Relaxed structures: amorphous Si54P28Ti11B7 oxide

A learned potential made each cell by melting and quenching, and DFT then relaxed it at 0 K.

A cell of the glass, with its volume free (B3O67P9Si17Ti3), relaxed in r2SCAN+rVV10:
99
Lattice="11.5283 0 0 0 11.5283 0 0 0 11.5283" pbc="T T T"
O 0.768 0.685 0.129
O 0.585 4.828 0.113
O 5.406 2.241 0.239
O 5.575 11.038 0.253
O 7.82 1.769 0.666
O 10.048 8.493 0.783
O 4.142 3.75 1.746
Si 0.509 5.266 1.669
O 0.182 6.833 1.723
Si 4.841 2.314 1.819
O 5.102 8.069 1.894
P 10.895 8.154 1.906
O 0.471 9.219 2.231
Si 7.713 1.809 2.338
O 10.887 4.371 2.347
O 1.932 5.012 2.342
O 3.834 1.194 2.386
O 6.203 2.253 2.692
O 8.667 3.014 2.779
O 8.079 0.383 2.918
Si 3.395 4.639 2.872
O 5.141 10.574 2.933
O 2.719 7.839 2.956
Si 5.802 9.121 2.982
O 4.376 5.941 3.077
P 4.124 7.479 3.06
O 7.385 9.327 3.131
O 10.086 7.934 3.244
O 0.295 0.06 3.301
Si 10.04 3.519 3.411
O 2.577 10.562 3.438
Si 1.033 10.094 3.477
Si 3.906 11.474 3.451
O 10.859 2.193 3.842
Si 8.037 10.624 3.92
O 3.34 3.733 4.188
O 5.03 8.194 4.178
P 0.255 1.121 4.409
B 10.256 7.391 4.489
O 9.511 10.384 4.451
O 1.642 1.691 4.635
O 9.803 4.425 4.719
O 11.299 6.548 4.763
O 0.46 9.512 4.871
O 4.316 0.415 4.969
O 6.988 10.915 5.147
O 0.848 4.279 5.349
O 9.303 7.584 5.447
Si 11.023 5.141 5.515
Ti 2.269 3.276 5.586
O 11.226 0.551 5.71
O 3.105 6.545 5.701
Ti 10.65 10.283 5.946
Ti 5.617 11.413 6.165
O 8.949 2.205 6.389
O 3.423 4.227 6.722
P 3.685 5.74 6.771
O 5.25 5.888 6.906
Si 8.853 8.101 6.932
O 9.151 9.669 6.938
O 10.617 5.22 7.07
O 7.334 7.575 7.143
O 6.23 1.122 7.343
O 1.575 2.372 7.271
B 8.568 2.895 7.317
O 5.003 10.131 7.31
O 0.194 9.842 7.478
O 2.262 11.505 7.549
O 3.886 1.831 7.81
Si 6.165 6.794 7.914
P 2.44 1.43 8.039
O 9.731 7.419 8.13
O 2.741 9.017 8.107
O 3.143 6.093 8.229
O 0.85 6.766 8.229
Si 1.565 10.128 8.177
O 8.165 3.694 8.275
Si 10.816 6.276 8.285
Si 4.326 9.185 8.423
Si 5.429 1.691 8.635
B 1.843 5.922 8.631
O 5.167 7.836 8.598
O 5.566 3.337 8.778
O 6.753 5.754 9.027
Si 6.891 4.168 9.182
O 1.567 4.831 9.437
O 4.666 0.58 9.608
O 2.093 1.41 9.577
O 10.69 5.502 9.722
O 6.862 1.485 9.849
O 1.361 10.56 9.769
O 11.321 3.057 9.975
O 4.37 9.747 9.968
P 0.222 4.421 10.195
P 1.711 0.258 10.659
P 4.564 11.066 10.742
O 7.182 3.743 10.772
P 6.825 2.256 11.142
O 3.115 11.416 11.324

A cell of the glass, with its volume free (BO68P9Si18Ti4), relaxed in r2SCAN+rVV10:
100
Lattice="11.4541 0 0 0 11.4541 0 0 0 11.4541" pbc="T T T"
O 2.44 9.654 0.018
P 10.493 9.116 0.24
O 6.88 8.595 0.315
O 10.91 1.74 0.499
Si 2.978 6.591 0.562
O 10.99 10.395 1.031
O 10.342 7.92 1.05
O 2.318 5.262 1.201
O 6.72 3.594 1.467
Si 2.857 9.357 1.557
O 1.299 2.942 1.743
O 3.045 7.754 1.69
P 0.066 2.093 1.842
O 3.97 3.252 1.799
Si 2.581 3.964 2.101
O 4.181 10.113 2.083
O 5.338 0.998 2.326
O 1.667 9.893 2.542
Si 0.237 10.572 2.471
O 0.394 0.794 2.584
Ti 5.553 2.779 2.636
O 10.432 2.881 2.574
Si 4.74 11.198 3.121
O 7.271 2.18 3.706
B 10.019 3.592 3.697
O 2.453 4.27 3.685
O 10.116 4.924 3.684
O 10.737 10.089 3.66
O 9.058 0.527 4.083
O 4.924 3.469 4.247
O 3.662 0.226 4.328
O 5.77 10.616 4.307
O 0.271 6.681 4.425
P 8.361 1.804 4.604
O 9.532 2.837 4.73
P 10.471 6.041 4.762
Si 3.532 3.983 4.874
O 9.191 6.959 4.888
Si 9.927 10.813 4.85
O 7.569 4.4 5.238
Si 4.75 11.195 5.478
O 8.869 9.921 5.647
O 11.061 0.152 5.735
O 2.896 2.823 5.813
O 3.708 5.309 5.788
O 7.99 1.511 6.082
O 10.452 5.23 6.116
O 5.402 0.961 6.327
Ti 8.924 8.156 6.263
O 10.802 8.489 6.347
O 1.481 9.659 6.291
O 4.182 10.163 6.543
P 7.114 4.509 6.613
Si 0.791 11.133 6.722
O 6.102 5.657 6.805
Si 6.652 1.642 7.04
Si 4.488 6.01 7.006
O 4.227 7.606 6.963
O 1.843 0.803 7.059
O 7.18 8.227 7.082
Si 2.204 2.384 7.17
O 6.372 3.242 7.221
P 0.455 8.905 7.272
O 0.828 3.195 7.451
O 8.308 4.667 7.64
Si 9.725 5.527 7.564
O 9.32 7.054 7.719
Si 4.129 9.051 7.696
O 0.061 10.305 7.983
O 0.93 7.89 8.236
O 7.022 0.925 8.424
O 3.2 2.598 8.439
O 4.108 5.461 8.458
P 6.68 8.197 8.524
O 5.526 9.229 8.58
O 10.792 5.052 8.669
O 2.982 9.297 8.772
Si 0.32 3.798 8.87
O 6.267 6.905 9.132
O 7.825 8.865 9.377
O 10.868 2.675 9.581
O 1.667 4.096 9.743
P 2.865 3.029 9.944
Si 7.421 0.834 9.99
Ti 5.119 5.395 10.02
Ti 1.757 8.708 10.05
O 9.031 0.977 10.178
O 4.076 3.821 10.412
O 6.702 4.578 10.417
O 11.374 9.068 10.448
O 7.007 10.841 10.603
Si 9.885 2.223 10.741
O 2.078 7.103 10.749
O 2.429 1.9 10.762
O 6.689 1.982 10.826
P 7.632 9.437 10.87
O 9.121 9.771 11.179
O 8.874 3.33 11.327
Si 7.22 3.423 11.407
O 4.46 6.297 11.423

A cell of the glass, with its volume free (B3O67P9Si17Ti3), relaxed in r2SCAN+rVV10:
99
Lattice="11.0523 0 0 0 11.0523 0 0 0 11.0523" pbc="T T T"
O 10.903 1.62 0.117
O 4.233 1.71 0.058
P 2.749 1.541 0.339
O 10.647 6.152 0.352
P 10.253 0.283 0.456
O 2.475 0.036 0.581
Si 5.397 6.263 0.694
Ti 6.985 3.78 0.895
O 6.764 7.12 1.001
O 4.067 7.041 1.098
O 8.951 0.463 1.221
Si 7.317 0.619 1.312
O 0.866 4.177 1.358
O 8.488 4.601 1.41
O 5.6 4.823 1.423
O 0.111 10.533 1.408
O 2.095 8.795 1.641
O 2.334 2.18 1.679
O 6.992 2.158 1.657
Si 0.406 5.679 1.676
Si 1.708 10.312 1.812
O 8.755 8.426 1.88
O 4.655 9.791 1.926
O 1.743 6.412 2.091
Si 2.914 7.497 2.113
P 7.584 7.641 2.226
Si 1.17 3.069 2.479
O 6.879 10.774 2.597
O 10.773 2.402 2.825
Si 8.887 5.166 2.884
O 10.393 5.738 2.882
P 5.722 9.772 2.925
O 6.475 8.384 3.059
O 7.838 6.4 3.169
O 1.973 10.858 3.295
O 3.63 7.584 3.563
O 1.852 3.559 3.844
O 8.78 3.94 3.918
Si 9.804 2.674 4.148
O 8.851 1.373 4.401
O 5.299 10.032 4.368
O 10.78 0.056 4.463
B 9.456 0.188 4.751
Si 1.295 11.045 4.775
P 3.438 7.031 5.029
O 4.496 5.857 5.147
O 2.084 6.546 5.284
O 10.777 2.978 5.369
O 8.799 10.23 5.361
O 1.846 1.316 5.521
Ti 1.575 3.135 5.629
O 6.347 7.959 5.701
O 1.552 9.744 5.711
O 3.96 8.208 5.895
Si 5.348 9.316 5.878
O 3.274 3.704 6.201
O 5.963 4.069 6.432
Si 4.47 4.74 6.368
O 4.214 10.443 6.588
O 6.537 10.187 6.723
Si 8.129 9.957 6.81
O 7.531 5.832 6.929
B 7.089 4.548 7.024
Si 7.111 7.401 7.012
O 8.378 8.392 7.233
O 0.758 4.138 7.291
Si 1.342 9.353 7.25
O 1.51 7.773 7.529
O 7.864 3.671 7.806
O 4.359 5.564 7.768
O 10.997 9.868 7.834
O 8.786 11.011 7.88
P 3.823 10.758 8.008
O 6.03 7.571 8.237
O 2.431 10.126 8.237
O 3.855 1.165 8.397
Si 10.213 11.035 8.639
O 6.409 1.821 8.703
P 0.604 4.603 8.679
O 0.15 1.259 8.768
Si 4.835 6.678 8.825
O 10.528 5.711 8.922
Si 1.981 7.099 8.908
P 7.598 2.768 9.046
O 1.876 5.449 9.076
O 4.814 10.178 9.08
O 3.489 7.513 9.242
O 8.782 2.087 9.571
O 0.258 3.523 9.689
Ti 5.33 0.794 9.778
B 0.505 2.08 9.87
O 9.278 7.676 9.895
O 0.822 7.621 9.959
O 6.969 3.722 10.125
P 10.472 6.887 10.058
O 1.971 2.026 10.192
O 5.364 5.986 10.173
O 10.009 10.531 10.228
O 6.587 0.223 10.989

A cell of the glass, with its volume free (B2O65P8Si17Ti4), relaxed in r2SCAN+rVV10:
96
Lattice="11.2501 0 0 0 11.2501 0 0 0 11.2501" pbc="T T T"
Si 2.91 6.332 0.034
O 2.332 2.482 0.226
O 4.464 6.783 0.259
O 2.062 7.643 0.471
O 11.05 8.996 0.456
Si 10.117 10.315 0.544
O 4.362 0.485 0.591
P 10.272 5.204 0.698
O 11.122 3.96 0.793
Si 3.429 10.447 0.801
O 4.873 3.056 0.872
O 6.646 8.229 0.882
O 2.427 5.107 0.975
P 8.164 8.263 0.987
O 8.636 9.72 1.044
O 11.091 6.449 1.147
Si 0.671 7.865 1.201
Si 5.095 7.833 1.327
Ti 1.623 3.536 1.439
O 4.278 9.201 1.365
O 10.819 0.085 1.559
O 9.092 5.142 1.707
O 2.191 10.796 1.781
O 8.678 7.671 2.306
P 4.86 3.214 2.393
Si 0.919 0.275 2.474
O 5.413 4.662 2.539
O 1.144 1.856 2.692
O 0.971 8.229 2.733
O 3.283 3.408 2.774
O 5.215 7.161 2.775
Si 8.867 6.171 3
O 5.455 2.222 3.276
O 0.749 4.171 3.489
Si 5.82 5.872 3.528
O 7.43 5.885 3.607
O 10.251 6.205 3.805
O 0.732 10.615 3.831
Si 1.411 9.148 3.976
O 3.055 9.301 4.133
Ti 2.124 2.931 4.184
O 9.457 3.929 4.461
Si 10.843 4.819 4.476
O 2.733 1.31 4.793
O 5.241 5.598 5.005
O 5.362 8.575 5.023
O 0.958 8.359 5.313
P 4.115 9.244 5.314
O 8.882 1.697 5.726
Si 8.587 3.319 5.694
O 2.309 3.842 5.667
O 7.046 3.815 5.685
O 4.318 10.725 5.781
O 0.192 4.948 5.944
O 8.726 6.625 6.044
Si 3.321 0.704 6.135
Si 5.978 4.873 6.252
O 3.289 8.614 6.501
Si 1.724 8.208 6.721
O 0.409 2.455 6.869
Si 1.137 3.919 6.942
O 2.069 0.054 6.964
O 4.203 1.736 7.036
O 4.837 4.122 7.117
Ti 9.92 1.885 7.233
O 9.249 3.609 7.156
O 6.597 6.001 7.262
P 7.969 6.769 7.281
O 10.778 11.228 7.262
O 1.712 6.814 7.448
O 7.582 8.261 7.654
O 1.002 9.256 7.742
P 0.847 10.793 7.762
P 4.049 3.043 7.889
O 2.604 3.417 8.003
O 0.649 4.681 8.341
B 8.431 9.056 8.431
O 8.655 6.208 8.568
O 8.104 10.38 8.564
O 9.001 1.427 8.811
Si 1.2 6.095 8.816
O 9.494 8.52 9.056
O 4.718 2.891 9.242
O 1.086 11.159 9.234
O 3.205 0.873 9.515
O 0.04 6.956 9.543
P 8.448 0.263 9.626
Si 9.639 6.946 9.672
O 2.534 6.007 9.755
B 2.382 11.123 9.8
O 9.762 10.997 10.387
O 7.322 0.528 10.512
O 9.739 5.389 10.556
O 2.687 10.088 10.63
Ti 4.017 1.961 10.825
O 8.71 7.482 11.075

A cell of the glass, with its volume free (B2O68P10Si17Ti3), relaxed in r2SCAN+rVV10:
100
Lattice="11.3785 0 0 0 11.3785 0 0 0 11.3785" pbc="T T T"
P 1.042 2.539 0.091
O 2.239 10.732 0.342
O 5.283 7.521 0.445
Si 1.705 9.221 0.48
O 0.036 1.632 0.599
Si 10.281 8.297 0.722
O 6.758 11.305 0.855
O 1.499 3.741 1
O 10.516 6.742 1.032
O 0.219 9.143 1.12
Si 2.215 5.183 1.229
Si 9.892 5.276 1.245
O 2.827 8.382 1.286
O 8.978 8.866 1.489
O 8.335 5.349 1.607
Si 4.411 8.31 1.621
O 3.68 5.087 1.893
O 4.918 9.817 1.852
Si 6.089 10.86 2.276
O 1.343 5.967 2.389
O 10.659 4.671 2.559
O 6.086 5.223 2.831
Si 7.569 5.768 2.945
O 4.561 7.378 2.921
Si 8.258 8.829 2.933
O 5.621 0.808 3.07
Si 4.583 5.773 3.074
O 7.191 9.999 3.088
O 7.629 7.364 3.187
O 0.241 2.05 3.275
P 0.377 5.34 3.457
O 9.424 9.039 4.03
O 11.016 6.619 4.065
O 8.384 5.043 4.217
O 2.237 0.587 4.525
O 1.002 4.525 4.477
O 11.18 10.736 4.54
Si 5.815 1.397 4.603
O 4.223 5.425 4.611
Ti 0.387 1.287 4.679
O 3.668 9.857 4.826
O 5.735 3.019 4.894
O 7.234 0.834 5.067
P 10.173 9.828 5.141
P 3.317 11.205 5.248
O 4.54 0.804 5.416
O 9.951 1.67 5.515
Si 10.653 7.042 5.601
P 8.182 5.476 5.7
O 9.029 6.785 5.842
Ti 4.997 4.387 5.863
O 6.722 5.611 5.949
O 10.892 8.624 5.867
O 3.372 3.435 6.078
O 9.189 10.445 6.091
Ti 8.607 0.981 6.267
O 1.069 2.337 6.253
O 0.163 6.223 6.623
O 8.891 4.52 6.672
O 2.822 11.24 6.84
P 2.186 3.036 6.915
O 7.625 2.345 7.231
O 1.668 4.267 7.685
O 4.994 4.883 7.758
Si 8.269 3.596 7.94
Si 0.823 5.63 7.95
O 5.694 8.527 7.895
P 3.436 0.634 8.041
O 2.779 2.099 8.048
O 7.349 10.503 8.114
O 4.885 0.645 8.196
O 9.258 0.695 8.256
O 1.839 6.671 8.592
O 7.238 4.548 8.754
P 6.56 9.262 8.772
O 9.5 3.294 8.946
O 11.028 5.359 9.021
P 8.242 0.027 9.074
P 5.701 4.683 9.127
O 2.683 0.007 9.265
O 7.797 8.424 9.345
Si 10.594 4.043 9.845
O 7.222 0.85 9.898
O 5.158 3.604 9.949
O 3.909 7.385 9.924
O 5.827 6.033 9.988
Si 2.345 7.108 10.045
B 8.867 9.018 9.978
O 0.599 3.207 10.102
O 5.952 9.929 10.061
O 8.911 10.409 10.069
O 1.561 8.47 10.424
O 9.864 8.32 10.523
B 5.01 6.961 10.591
Si 6.058 0.039 10.795
Si 2.986 0.437 10.817
O 4.575 0.564 11.036
O 2.429 1.923 11.106
O 2.123 5.959 11.195
O 10.024 4.407 11.298

A cell of the glass, with its volume free (B2O65P8Si17Ti4), relaxed in r2SCAN+rVV10:
96
Lattice="11.0838 0 0 0 11.0838 0 0 0 11.0838" pbc="T T T"
O 3.866 0.302 0.091
O 8.649 4.533 0.131
O 6.635 2.918 0.16
Si 7.061 4.485 0.31
Si 1.885 8.701 0.285
O 3.512 5.161 0.354
O 3.458 2.698 0.452
O 10.458 2.612 0.59
Si 10.147 4.223 0.649
O 0.368 9.243 0.579
P 10.092 9.99 0.611
O 1.6 1.081 0.951
P 3.127 1.253 0.957
O 8.946 9.21 1.033
P 3.153 4.069 1.242
O 10.368 0.169 1.501
Si 0.117 1.563 1.572
O 2.701 8.574 1.698
O 6.694 4.977 1.782
O 1.826 3.877 1.87
O 10.395 4.718 2.175
O 4.729 6.747 2.154
O 3.654 1.21 2.367
O 4.334 3.993 2.435
Si 5.406 5.355 2.632
Si 3.705 7.863 2.729
O 0.244 2.173 3.056
O 4.68 9.147 3.194
Ti 0.327 3.979 3.499
Ti 4.697 2.16 3.631
O 2.981 7.199 3.998
O 5.833 5.351 4.148
O 4.991 0.343 4.264
O 6.26 2.624 4.338
O 1.775 4.82 4.251
P 5.012 9.945 4.456
O 3.411 2.672 4.737
O 9.999 7.508 4.69
O 6.433 9.564 4.926
O 10.302 4.047 5.029
Si 2.55 5.992 5.026
B 7.128 2.701 5.433
O 4.048 9.452 5.537
O 3.859 5.448 5.845
O 2.685 0.482 5.924
O 10.022 0.562 5.858
O 7.64 1.484 5.887
O 7.401 3.918 5.975
Ti 5.688 5.468 5.983
P 9.48 7.454 6.049
O 1.49 6.596 6.062
O 6.046 7.242 6.061
Si 3.241 1.954 6.163
Si 6.782 8.634 6.232
O 1.522 9.248 6.224
O 8.37 8.545 6.385
Ti 9.424 4.308 6.541
O 8.823 6.125 6.495
Si 2.854 10.083 6.518
P 9.01 1.202 6.679
O 4.721 2.087 6.852
Si 1.069 7.865 6.932
O 2.135 2.61 7.19
O 10.537 7.825 7.165
O 9.331 2.559 7.327
O 6.177 9.454 7.531
O 5.764 5.247 7.828
O 8.577 0.267 7.899
O 10.622 4.692 7.93
O 3.415 10.003 7.976
O 1.834 7.797 8.329
Si 5.024 2.063 8.457
P 2.316 2.322 8.724
O 6.472 2.591 8.902
O 1.931 5.309 8.902
O 4.91 0.596 9.028
O 3.715 2.958 9.023
P 6.235 9.057 9.038
O 2.337 0.874 9.108
Si 5.581 6.153 9.133
O 6.51 7.548 9.052
Si 0.542 4.556 9.157
O 4.092 6.733 9.282
O 1.126 2.992 9.384
Si 2.483 6.745 9.371
Si 3.666 10.611 9.525
Si 8.493 11.014 9.475
O 7.501 9.714 9.598
O 5.012 9.41 9.826
B 6.984 2.196 10.137
O 9.896 10.599 10.208
O 7.839 1.156 10.284
O 2.524 9.658 10.283
O 6.253 5.398 10.367
O 11.053 4.937 10.604
O 1.856 7.199 10.79
